Relaxed surfaces of Zr12Au4C9Bi6 (C2/m)

Miller indices refer to the conventional cell with roughly a = 5.8 Å, b = 10.1 Å, c = 19.9 Å, beta = 91.3°. A slab's termination, or an adsorbate's site, needn't be the most stable one. Unless it was free, the lattice is the bulk crystal's, which may come from another functional.

A (001) slab (4 Au, 6 Bi, 9 C and 12 Zr atoms), relaxed in r2SCAN with the first 18 atoms held:
31
Lattice="5.7983 0 0 2.8992 5.0235 0 0 0 32.345" pbc="T T F"
Zr 1.618 0 12.72
Zr 4.518 1.675 12.716
Zr 7.418 3.348 12.716
C 5.484 0 14.024
C 2.585 1.673 14.024
C 5.484 3.351 14.024
Zr 3.552 0 15.328
Zr 6.45 1.675 15.332
Zr 3.551 3.348 15.332
C 1.612 0 16.811
C 4.52 1.68 16.809
C 7.42 3.344 16.809
Zr 5.474 0 17.959
Zr 2.588 1.668 17.961
Zr 5.487 3.356 17.961
Au 3.553 0 20.162
Bi 6.462 1.675 20.548
Bi 3.562 3.349 20.548
Bi 4.518 1.675 7.502
Bi 7.418 3.348 7.502
Au 1.617 0 7.983
Zr 5.48 0 10.087
Zr 2.587 1.678 10.086
Zr 5.486 3.346 10.086
C 3.556 0 11.238
C 6.448 1.679 11.24
C 3.549 3.345 11.24
Bi 3.71 0 23.154
Au 5.394 2.239 23.941
Au 2.495 2.785 23.941
Bi 1.117 0 24.889

A (001) slab with F added as an adsorbate (4 Au, 6 Bi, 9 C, 1 F and 12 Zr atoms), relaxed in r2SCAN with the first 27 atoms held:
32
Lattice="5.7983 0 0 2.8992 5.0235 0 0 0 32.345" pbc="T T F"
Bi 4.519 1.675 6.252
Bi 7.418 3.348 6.252
Au 1.618 0 6.732
Zr 5.481 0 8.837
Zr 2.587 1.677 8.836
Zr 5.486 3.346 8.836
C 3.558 0 9.987
C 6.448 1.68 9.989
C 3.549 3.344 9.989
Zr 1.618 0 11.47
Zr 4.518 1.675 11.466
Zr 7.418 3.348 11.466
C 5.484 0 12.774
C 2.585 1.673 12.774
C 5.484 3.351 12.774
Zr 3.552 0 14.078
Zr 6.45 1.675 14.082
Zr 3.551 3.348 14.082
C 1.612 0 15.561
C 4.52 1.68 15.559
C 7.42 3.344 15.559
Zr 5.474 0 16.709
Zr 2.588 1.668 16.711
Zr 5.487 3.356 16.711
Au 3.553 0 18.912
Bi 6.462 1.675 19.298
Bi 3.562 3.349 19.298
Bi 3.145 0 21.82
Au 4.704 2.436 22.578
Au 1.805 2.588 22.578
Bi 5.725 0 23.772
F 4.281 0 25.243

A (001) slab with F added as an adsorbate (4 Au, 6 Bi, 9 C, 1 F and 12 Zr atoms), relaxed in r2SCAN with the first 27 atoms held:
32
Lattice="5.7983 0 0 2.8992 5.0235 0 0 0 32.345" pbc="T T F"
Bi 4.519 1.675 6.252
Bi 7.418 3.348 6.252
Au 1.618 0 6.732
Zr 5.481 0 8.837
Zr 2.587 1.677 8.836
Zr 5.486 3.346 8.836
C 3.558 0 9.987
C 6.448 1.68 9.989
C 3.549 3.344 9.989
Zr 1.618 0 11.47
Zr 4.518 1.675 11.466
Zr 7.418 3.348 11.466
C 5.484 0 12.774
C 2.585 1.673 12.774
C 5.484 3.351 12.774
Zr 3.552 0 14.078
Zr 6.45 1.675 14.082
Zr 3.551 3.348 14.082
C 1.612 0 15.561
C 4.52 1.68 15.559
C 7.42 3.344 15.559
Zr 5.474 0 16.709
Zr 2.588 1.668 16.711
Zr 5.487 3.356 16.711
Au 3.553 0 18.912
Bi 6.462 1.675 19.298
Bi 3.562 3.349 19.298
Bi 6.912 5.015 21.82
Au 2.449 2.453 22.598
Au 5.349 2.549 22.599
Bi 4.347 5.015 23.769
F 5.796 5.009 25.235

A (001) slab (4 Au, 6 Bi, 9 C and 12 Zr atoms), relaxed in r2SCAN with the first 27 atoms held:
31
Lattice="5.7983 0 0 2.8992 5.0235 0 0 0 32.345" pbc="T T F"
Bi 4.519 1.675 6.252
Bi 7.418 3.348 6.252
Au 1.618 0 6.732
Zr 5.481 0 8.837
Zr 2.587 1.677 8.836
Zr 5.486 3.346 8.836
C 3.558 0 9.987
C 6.448 1.68 9.989
C 3.549 3.344 9.989
Zr 1.618 0 11.47
Zr 4.518 1.675 11.466
Zr 7.418 3.348 11.466
C 5.484 0 12.774
C 2.585 1.673 12.774
C 5.484 3.351 12.774
Zr 3.552 0 14.078
Zr 6.45 1.675 14.082
Zr 3.551 3.348 14.082
C 1.612 0 15.561
C 4.52 1.68 15.559
C 7.42 3.344 15.559
Zr 5.474 0 16.709
Zr 2.588 1.668 16.711
Zr 5.487 3.356 16.711
Au 3.553 0 18.912
Bi 6.462 1.675 19.298
Bi 3.562 3.349 19.298
Bi 3.667 0 21.914
Au 5.357 2.239 22.711
Au 2.458 2.785 22.711
Bi 1.059 0 23.643
